Relaxed structures from a DFT study of the etch step *WCl3 + *Cl → WCl4(g) (the W is an adatom, and takes Cl from the terrace) on W(110) with 0.9 Cl per nm² on its terrace

They can include metastable forms and reference structures, such as a clean host or a free molecule. Learned potentials proposed many of the starting structures, and made any amorphous part.

A slab (Cl4W65), relaxed in r2SCAN+rVV10 with the first 32 atoms held:
69
Lattice="10.9511 0 0 -3.6504 10.3248 0 0 0 22.5" pbc="T T F"
W 0.913 1.291 6
W 3.65 1.291 6
W 6.388 1.291 6
W 9.126 1.291 6
W 0 3.872 6
W 2.738 3.872 6
W 5.475 3.872 6
W 8.213 3.872 6
W -0.913 6.453 6
W 1.825 6.453 6
W 4.563 6.453 6
W 7.301 6.453 6
W -1.825 9.034 6
W 0.913 9.034 6
W 3.65 9.034 6
W 6.388 9.034 6
W 0 0 8.235
W 2.738 0 8.235
W 5.476 0 8.235
W 8.213 0 8.235
W -0.913 2.581 8.235
W 1.825 2.581 8.235
W 4.563 2.581 8.235
W 7.301 2.581 8.235
W -1.825 5.162 8.235
W 0.913 5.162 8.235
W 3.65 5.162 8.235
W 6.388 5.162 8.235
W -2.738 7.744 8.235
W 0 7.744 8.235
W 2.738 7.744 8.235
W 5.475 7.744 8.235
W 0.916 1.284 10.491
W 3.651 1.294 10.477
W 6.386 1.297 10.471
W 9.131 1.285 10.493
W -0.013 3.844 10.451
W 2.734 3.879 10.471
W 5.462 3.883 10.484
W 8.209 3.872 10.474
W -0.905 6.439 10.473
W 1.826 6.455 10.481
W 4.561 6.463 10.474
W 7.303 6.451 10.475
W -1.815 9.023 10.485
W 0.922 9.032 10.473
W 3.661 9.048 10.459
W 6.394 9.023 10.469
W 5.482 0.021 12.63
W 1.857 2.542 12.646
W 4.557 2.576 12.626
W 7.3 2.577 12.641
W 6.391 5.161 12.626
W 9.109 5.158 12.631
W -2.729 7.759 12.624
W 5.502 7.759 12.626
W -0.861 10.287 12.624
W 4.552 10.32 12.618
W 9.984 2.611 12.651
W 0.886 5.133 12.659
W 2.768 7.768 12.672
W -3.634 10.295 12.681
W 3.632 5.203 12.757
W 0.045 7.725 12.775
Cl 0.341 1.709 14.56
W 1.743 6.321 14.711
Cl 3.79 5.118 15.191
Cl -0.064 7.853 15.212
Cl 1.158 5.473 16.824

A slab (Cl4W65), relaxed in r2SCAN+rVV10 with the first 32 atoms held:
69
Lattice="10.9511 0 0 -3.6504 10.3248 0 0 0 22.5" pbc="T T F"
W 0.913 1.291 6
W 3.65 1.291 6
W 6.388 1.291 6
W 9.126 1.291 6
W 0 3.872 6
W 2.738 3.872 6
W 5.475 3.872 6
W 8.213 3.872 6
W -0.913 6.453 6
W 1.825 6.453 6
W 4.563 6.453 6
W 7.301 6.453 6
W -1.825 9.034 6
W 0.913 9.034 6
W 3.65 9.034 6
W 6.388 9.034 6
W 0 0 8.235
W 2.738 0 8.235
W 5.476 0 8.235
W 8.213 0 8.235
W -0.913 2.581 8.235
W 1.825 2.581 8.235
W 4.563 2.581 8.235
W 7.301 2.581 8.235
W -1.825 5.162 8.235
W 0.913 5.162 8.235
W 3.65 5.162 8.235
W 6.388 5.162 8.235
W -2.738 7.744 8.235
W 0 7.744 8.235
W 2.738 7.744 8.235
W 5.475 7.744 8.235
W 0.925 1.28 10.488
W 3.644 1.301 10.469
W 6.38 1.299 10.467
W 9.126 1.291 10.491
W -0.013 3.852 10.455
W 2.72 3.857 10.477
W 5.468 3.877 10.467
W 8.203 3.877 10.467
W 1.831 6.449 10.462
W -0.909 6.458 10.494
W 4.571 6.474 10.477
W 7.289 6.456 10.469
W -1.814 9.027 10.5
W 0.909 9.029 10.494
W 6.402 9.026 10.488
W 3.664 9.053 10.455
W 5.464 0.047 12.621
W 8.201 0.03 12.604
W 10.906 0.032 12.629
W 4.573 2.571 12.64
W 7.279 2.597 12.639
W 10.006 2.583 12.604
W 6.401 5.156 12.64
W 9.077 5.158 12.621
W 2.731 0.018 12.686
W 1.856 2.551 12.692
W 3.684 5.139 12.665
W 0.852 5.156 12.656
W 5.514 7.725 12.692
W 8.194 7.744 12.686
W 2.724 7.803 12.656
W 0.098 7.674 12.751
W 2.376 6.064 14.629
Cl -1.282 8.65 14.577
Cl 1.121 3.868 14.825
Cl 4.027 7.979 14.825
Cl 3.048 5.588 16.806

A slab (Cl4W65), relaxed in r2SCAN+rVV10 with the first 32 atoms held:
69
Lattice="10.9511 0 0 -3.6504 10.3248 0 0 0 22.5" pbc="T T F"
W 0.913 1.291 6
W 3.65 1.291 6
W 6.388 1.291 6
W 9.126 1.291 6
W 0 3.872 6
W 2.738 3.872 6
W 5.475 3.872 6
W 8.213 3.872 6
W -0.913 6.453 6
W 1.825 6.453 6
W 4.563 6.453 6
W 7.301 6.453 6
W -1.825 9.034 6
W 0.913 9.034 6
W 3.65 9.034 6
W 6.388 9.034 6
W 0 0 8.235
W 2.738 0 8.235
W 5.476 0 8.235
W 8.213 0 8.235
W -0.913 2.581 8.235
W 1.825 2.581 8.235
W 4.563 2.581 8.235
W 7.301 2.581 8.235
W -1.825 5.162 8.235
W 0.913 5.162 8.235
W 3.65 5.162 8.235
W 6.388 5.162 8.235
W -2.738 7.744 8.235
W 0 7.744 8.235
W 2.738 7.744 8.235
W 5.475 7.744 8.235
W 3.667 9.054 10.442
W 0.917 1.287 10.477
W 3.65 1.291 10.479
W 6.383 1.297 10.479
W 9.129 1.294 10.475
W -0.014 3.86 10.455
W 2.724 3.874 10.476
W 5.45 3.879 10.475
W 8.201 3.875 10.485
W -0.914 6.445 10.492
W 1.823 6.452 10.477
W 4.556 6.462 10.48
W 7.3 6.451 10.495
W -1.81 9.03 10.479
W 0.929 9.032 10.478
W 6.401 9.032 10.478
W 5.466 0.028 12.632
W 8.216 0.008 12.618
W 1.818 2.555 12.628
W 4.562 2.587 12.622
W 7.297 2.572 12.632
W 10.033 2.583 12.623
W 5.451 7.786 12.63
W -0.916 10.319 12.624
W 7.304 10.308 12.645
W -1.796 5.108 12.658
W 0.898 5.135 12.676
W 6.358 5.164 12.655
W 2.762 7.785 12.675
W 8.19 7.769 12.661
W 3.62 5.177 12.763
W 0.037 7.728 12.755
Cl 7.863 6.045 14.556
W 1.898 6.561 14.718
Cl 3.723 5.037 15.194
Cl -0.126 7.795 15.186
Cl 2.398 7.249 16.914

A slab (Cl4W65), relaxed in r2SCAN+rVV10 with the first 32 atoms held:
69
Lattice="10.9511 0 0 -3.6504 10.3248 0 0 0 22.5" pbc="T T F"
W 0.913 1.291 6
W 3.65 1.291 6
W 6.388 1.291 6
W 9.126 1.291 6
W 0 3.872 6
W 2.738 3.872 6
W 5.475 3.872 6
W 8.213 3.872 6
W -0.913 6.453 6
W 1.825 6.453 6
W 4.563 6.453 6
W 7.301 6.453 6
W -1.825 9.034 6
W 0.913 9.034 6
W 3.65 9.034 6
W 6.388 9.034 6
W 0 0 8.235
W 2.738 0 8.235
W 5.476 0 8.235
W 8.213 0 8.235
W -0.913 2.581 8.235
W 1.825 2.581 8.235
W 4.563 2.581 8.235
W 7.301 2.581 8.235
W -1.825 5.162 8.235
W 0.913 5.162 8.235
W 3.65 5.162 8.235
W 6.388 5.162 8.235
W -2.738 7.744 8.235
W 0 7.744 8.235
W 2.738 7.744 8.235
W 5.475 7.744 8.235
W 3.636 1.258 10.442
W 0.9 1.295 10.469
W 6.377 1.29 10.491
W 9.114 1.298 10.472
W -0.001 3.874 10.472
W 2.751 3.865 10.479
W 5.478 3.876 10.468
W 8.201 3.888 10.483
W -0.901 6.45 10.473
W 1.842 6.445 10.479
W 4.579 6.443 10.498
W 7.309 6.473 10.456
W -1.829 9.033 10.49
W 0.921 9.024 10.48
W 3.644 9.036 10.49
W 6.377 9.043 10.477
W 8.211 0.015 12.635
W 10.933 0.018 12.642
W 4.521 2.538 12.631
W -0.907 2.589 12.628
W 1.78 2.57 12.61
W -1.788 5.186 12.615
W 0.918 5.154 12.629
W 0.017 7.735 12.638
W 2.737 7.736 12.638
W -2.725 7.763 12.598
W 5.467 7.775 12.642
W -0.946 10.312 12.601
W 7.333 2.608 12.711
W 6.418 5.203 12.728
W 1.842 10.303 12.693
W 3.642 5.129 12.755
W 5.49 3.699 14.721
Cl 4.629 1.271 14.866
Cl 7.518 2.561 15.247
Cl 6.57 5.825 15.186
Cl 3.486 4.894 15.285

A slab (Cl4W65), relaxed in r2SCAN+rVV10 with the first 32 atoms held:
69
Lattice="10.9511 0 0 -3.6504 10.3248 0 0 0 22.5" pbc="T T F"
W 0.913 1.291 6
W 3.65 1.291 6
W 6.388 1.291 6
W 9.126 1.291 6
W 0 3.872 6
W 2.738 3.872 6
W 5.475 3.872 6
W 8.213 3.872 6
W -0.913 6.453 6
W 1.825 6.453 6
W 4.563 6.453 6
W 7.301 6.453 6
W -1.825 9.034 6
W 0.913 9.034 6
W 3.65 9.034 6
W 6.388 9.034 6
W 0 0 8.235
W 2.738 0 8.235
W 5.476 0 8.235
W 8.213 0 8.235
W -0.913 2.581 8.235
W 1.825 2.581 8.235
W 4.563 2.581 8.235
W 7.301 2.581 8.235
W -1.825 5.162 8.235
W 0.913 5.162 8.235
W 3.65 5.162 8.235
W 6.388 5.162 8.235
W -2.738 7.744 8.235
W 0 7.744 8.235
W 2.738 7.744 8.235
W 5.475 7.744 8.235
W 0.905 1.291 10.476
W 3.639 1.276 10.462
W 6.386 1.288 10.476
W 9.128 1.294 10.467
W 2.746 3.845 10.478
W 0.012 3.865 10.487
W 5.467 3.899 10.478
W 8.201 3.878 10.487
W -0.914 6.45 10.468
W 1.827 6.456 10.476
W 4.575 6.467 10.462
W 7.309 6.452 10.476
W -1.828 9.031 10.483
W 0.925 9.026 10.479
W 3.638 9.043 10.48
W 6.391 9.037 10.483
W -0.003 0.009 12.634
W 8.219 0.006 12.634
W 4.566 2.543 12.647
W -0.907 2.576 12.634
W 7.353 2.558 12.606
W 0.861 5.186 12.606
W 3.648 5.201 12.648
W 9.121 5.167 12.634
W -2.735 7.735 12.634
W -0.006 7.738 12.633
W 5.495 7.762 12.6
W -0.932 10.306 12.6
W 2.716 7.76 12.692
W 1.847 10.31 12.693
W 1.816 2.587 12.762
W 6.396 5.156 12.762
W 4.106 3.872 14.722
Cl 5.071 1.532 14.969
Cl 3.139 6.21 14.969
Cl 1.986 2.883 15.294
Cl 6.225 4.864 15.296

A slab (Cl4W65), relaxed in r2SCAN+rVV10 with the first 32 atoms held:
69
Lattice="10.9511 0 0 -3.6504 10.3248 0 0 0 22.5" pbc="T T F"
W 0.913 1.291 6
W 3.65 1.291 6
W 6.388 1.291 6
W 9.126 1.291 6
W 0 3.872 6
W 2.738 3.872 6
W 5.475 3.872 6
W 8.213 3.872 6
W -0.913 6.453 6
W 1.825 6.453 6
W 4.563 6.453 6
W 7.301 6.453 6
W -1.825 9.034 6
W 0.913 9.034 6
W 3.65 9.034 6
W 6.388 9.034 6
W 0 0 8.235
W 2.738 0 8.235
W 5.476 0 8.235
W 8.213 0 8.235
W -0.913 2.581 8.235
W 1.825 2.581 8.235
W 4.563 2.581 8.235
W 7.301 2.581 8.235
W -1.825 5.162 8.235
W 0.913 5.162 8.235
W 3.65 5.162 8.235
W 6.388 5.162 8.235
W -2.738 7.744 8.235
W 0 7.744 8.235
W 2.738 7.744 8.235
W 5.475 7.744 8.235
W 6.407 9.061 10.434
W 0.918 1.298 10.484
W 3.656 1.28 10.473
W 6.385 1.295 10.478
W 9.118 1.297 10.478
W -0.012 3.873 10.473
W 2.733 3.865 10.463
W 5.459 3.883 10.487
W 8.196 3.883 10.484
W 1.841 6.441 10.487
W -0.907 6.452 10.478
W 4.563 6.453 10.483
W 7.295 6.461 10.478
W -1.816 9.029 10.478
W 0.929 9.021 10.484
W 3.66 9.031 10.478
W 8.218 0.018 12.624
W 4.561 2.538 12.624
W 1.805 2.553 12.6
W 7.294 2.587 12.63
W 10.02 2.58 12.643
W 0.873 5.147 12.624
W 9.123 5.165 12.629
W 0.008 7.74 12.63
W -2.723 7.754 12.624
W 5.502 7.781 12.635
W -0.908 10.307 12.643
W 1.829 10.323 12.629
W 7.299 10.322 12.615
W 3.615 5.112 12.709
W 6.36 5.182 12.77
W 2.766 7.724 12.77
W 4.751 6.718 14.839
Cl 3.356 4.748 15.128
Cl 6.57 5.164 15.243
Cl 2.68 7.916 15.242
Cl 5.825 8.235 16.172
